Relaxed structures: I-42d CuBS2(110) on P63/mmc MoSe2(0001)

2 cells of CuBS2(110) on 7 of MoSe2(0001), with [1-11] along [1-100]; the film is strained by +4.5% and +0.3% in the plane and −1.2% along its normal. The learned potential PET-MAD placed the film on the substrate, for up to three pairs of terminations. DFT then relaxed up to 6 Å on each side of the interface, with the rest of the substrate held and the rest of the film rigid, and the same atoms of each slab alone.

The interface (22 B, 22 Cu, 28 Mo, 44 S and 56 Se atoms), relaxed in r2SCAN+rVV10:
172
Lattice="0 5.733 0 -11.5849 -2.8665 0 0 0 57.6" pbc="T T F"
Se -9.925 -1.911 6.683
Se -11.58 0.955 6.683
Se -8.27 0.955 6.683
Se -4.96 0.955 6.683
Se -1.65 0.955 6.683
Se -6.615 3.822 6.683
Se -3.305 3.822 6.683
Mo -11.582 -0.956 8.338
Mo -8.272 -0.956 8.338
Mo -4.962 -0.956 8.338
Mo -9.927 1.91 8.338
Mo -6.617 1.91 8.338
Mo -3.307 1.91 8.338
Mo -1.652 4.777 8.338
Se -9.928 -1.912 9.986
Se -11.583 0.954 9.986
Se -8.273 0.954 9.986
Se -4.963 0.954 9.986
Se -1.653 0.954 9.986
Se -6.617 3.821 9.986
Se -3.308 3.821 9.986
Se -8.275 -0.956 13.271
Se -4.965 -0.956 13.271
Se -9.93 1.911 13.271
Se -6.62 1.911 13.271
Se -3.31 1.911 13.271
Se 0 1.911 13.271
Se -1.655 4.777 13.271
Mo -9.93 -1.911 14.931
Mo -8.275 0.955 14.931
Mo -4.965 0.956 14.931
Mo -1.655 0.956 14.931
Mo -6.62 3.822 14.931
Mo -3.31 3.822 14.931
Mo 0 3.822 14.931
Se -8.275 -0.956 16.59
Se -4.965 -0.956 16.59
Se -9.93 1.911 16.59
Se -6.62 1.911 16.59
Se -3.31 1.911 16.59
Se 0 1.911 16.59
Se -1.655 4.777 16.59
Se -9.93 -1.911 19.834
Se -8.275 0.955 19.834
Se -4.965 0.956 19.834
Se -1.655 0.956 19.834
Se -6.62 3.822 19.834
Se -3.31 3.822 19.834
Se 0 3.822 19.834
Mo -8.275 -0.956 21.494
Mo -4.965 -0.956 21.494
Mo -9.93 1.911 21.494
Mo -6.62 1.911 21.494
Mo -3.31 1.911 21.494
Mo 0 1.911 21.494
Mo -1.655 4.777 21.494
Se -9.93 -1.911 23.153
Se -8.275 0.955 23.153
Se -4.965 0.956 23.153
Se -1.655 0.956 23.153
Se -6.62 3.822 23.153
Se -3.31 3.822 23.153
Se 0 3.822 23.153
Se -8.275 -0.951 26.426
Se -4.98 -0.957 26.439
Se -9.932 1.912 26.406
Se -6.628 1.915 26.438
Se -3.331 1.915 26.427
Se -0.012 1.906 26.401
Se -1.682 4.778 26.409
Mo -0.015 3.823 28.049
Mo -9.941 -1.908 28.066
Mo -8.289 0.958 28.086
Mo -4.975 0.954 28.092
Mo -1.666 0.957 28.067
Mo -6.634 3.824 28.097
Mo -3.321 3.821 28.091
Se -8.301 -0.951 29.746
Se -9.968 1.911 29.71
Se -6.632 1.91 29.75
Se -3.312 1.901 29.743
Se -0.008 1.919 29.715
Se -1.649 4.785 29.72
Se -4.974 -0.956 29.755
S -8.75 2.471 32.766
S -2.981 3.903 32.758
S -6.412 0.454 33.291
S -0.636 1.875 33.297
Cu -9.964 -1.49 33.421
Cu -4.166 -0.046 33.419
B -7.206 2.182 33.618
B -1.441 3.601 33.616
Cu -9.646 1.68 34.7
Cu -3.834 3.116 34.704
S -6.197 3.338 34.679
S -0.421 4.762 34.672
B -6.844 -0.556 34.877
B -1.06 0.869 34.883
S -8.833 -0.45 35.074
S -3.043 0.982 35.079
S -5.94 0.255 36.434
S -0.146 1.684 36.434
B -9.737 -1.235 36.614
B -3.947 0.199 36.617
Cu -6.869 2.338 36.635
Cu -1.074 3.767 36.637
S -9.162 2.632 36.765
S -3.368 4.067 36.769
S -9.159 -0.236 38.182
S -3.367 1.197 38.182
Cu -6.876 -0.513 38.324
Cu -1.084 0.92 38.324
B -9.724 1.628 38.354
B -3.931 3.061 38.354
S -5.928 3.135 38.537
S -0.135 4.568 38.537
S -8.823 2.418 39.902
S -3.031 3.851 39.902
Cu -9.767 -1.234 40.116
Cu -3.974 0.2 40.116
B -6.826 2.344 40.086
B -1.033 3.778 40.086
S -6.261 0.48 40.258
S -0.469 1.913 40.258
S -6.263 3.347 41.657
S -0.47 4.78 41.657
B -6.827 -0.522 41.829
B -1.035 0.911 41.829
Cu -9.772 1.636 41.799
Cu -3.98 3.07 41.799
S -8.824 -0.448 42.012
S -3.031 0.985 42.012
S -5.927 0.268 43.377
S -0.135 1.701 43.377
B -9.722 -1.239 43.562
B -3.93 0.195 43.562
Cu -6.871 2.349 43.591
Cu -1.078 3.783 43.591
S -9.157 2.63 43.733
S -3.365 4.063 43.733
S -9.159 -0.236 45.132
S -3.367 1.197 45.132
Cu -6.876 -0.513 45.274
Cu -1.084 0.92 45.274
B -9.724 1.628 45.304
B -3.931 3.061 45.304
S -5.928 3.135 45.487
S -0.135 4.568 45.487
S -8.819 2.426 46.86
S -3.027 3.86 46.86
B -6.821 2.343 47.027
B -1.029 3.777 47.027
Cu -9.788 -1.228 47.078
Cu -3.996 0.205 47.078
S -6.284 0.476 47.205
S -0.491 1.909 47.205
S -6.263 3.353 48.579
S -0.471 4.786 48.579
B -6.87 -0.541 48.782
B -1.078 0.892 48.782
Cu -9.737 1.88 48.895
Cu -3.945 3.313 48.895
S -8.872 -0.374 48.995
S -3.08 1.06 48.995
B -9.826 -1.635 50.016
B -4.034 -0.202 50.016
Cu -7.132 2.101 50.195
Cu -1.339 3.534 50.195
S -5.938 0.121 50.337
S -0.146 1.555 50.337
S -9.145 2.722 50.925
S -3.353 4.155 50.925

The strained slab of I-42d CuBS2(110) alone (22 B, 22 Cu and 44 S atoms), relaxed in r2SCAN+rVV10:
88
Lattice="0 5.733 0 -11.5849 -2.8665 0 0 0 32" pbc="T T F"
S -8.756 2.46 6.887
S -2.963 3.894 6.886
S -6.412 0.438 7.467
S -0.621 1.871 7.467
Cu -9.953 -1.528 7.635
Cu -4.159 -0.095 7.635
B -7.226 2.166 7.771
B -1.435 3.599 7.771
S -6.216 3.323 8.845
S -0.425 4.756 8.845
Cu -9.627 1.692 8.851
Cu -3.831 3.126 8.85
B -6.85 -0.568 9.049
B -1.057 0.866 9.049
S -8.836 -0.449 9.249
S -3.043 0.985 9.25
S -5.943 0.246 10.606
S -0.151 1.679 10.607
B -9.743 -1.238 10.787
B -3.951 0.196 10.787
Cu -6.875 2.328 10.808
Cu -1.083 3.761 10.809
S -9.168 2.628 10.934
S -3.376 4.062 10.934
S -9.166 -0.241 12.352
S -3.374 1.192 12.352
Cu -6.883 -0.519 12.494
Cu -1.091 0.914 12.494
B -9.731 1.622 12.524
B -3.938 3.055 12.524
S -5.935 3.13 12.707
S -0.142 4.563 12.707
S -8.831 2.412 14.072
S -3.038 3.846 14.072
Cu -9.774 -1.239 14.286
Cu -3.982 0.194 14.286
B -6.833 2.339 14.257
B -1.041 3.772 14.257
S -6.269 0.475 14.428
S -0.476 1.908 14.428
S -6.27 3.342 15.827
S -0.478 4.775 15.827
B -6.835 -0.528 15.999
B -1.042 0.906 15.999
Cu -9.78 1.631 15.969
Cu -3.987 3.064 15.969
S -8.831 -0.453 16.182
S -3.039 0.98 16.182
S -5.934 0.262 17.547
S -0.142 1.696 17.547
B -9.729 -1.244 17.732
B -3.937 0.189 17.732
Cu -6.878 2.344 17.761
Cu -1.085 3.777 17.761
S -9.165 2.625 17.903
S -3.372 4.058 17.903
S -9.166 -0.241 19.302
S -3.374 1.192 19.302
Cu -6.883 -0.519 19.444
Cu -1.091 0.914 19.444
B -9.731 1.622 19.475
B -3.938 3.055 19.475
S -5.935 3.13 19.657
S -0.142 4.563 19.657
S -8.826 2.421 21.03
S -3.034 3.854 21.03
Cu -9.795 -1.233 21.248
Cu -4.003 0.2 21.248
B -6.828 2.338 21.197
B -1.036 3.771 21.197
S -6.291 0.47 21.375
S -0.499 1.904 21.375
S -6.271 3.348 22.749
S -0.478 4.781 22.749
B -6.878 -0.547 22.953
B -1.085 0.886 22.953
Cu -9.745 1.874 23.065
Cu -3.952 3.308 23.065
S -8.88 -0.379 23.165
S -3.087 1.054 23.165
B -9.834 -1.64 24.186
B -4.041 -0.207 24.186
Cu -7.139 2.095 24.365
Cu -1.347 3.529 24.365
S -5.946 0.116 24.507
S -0.153 1.549 24.507
S -9.152 2.717 25.095
S -3.36 4.15 25.095
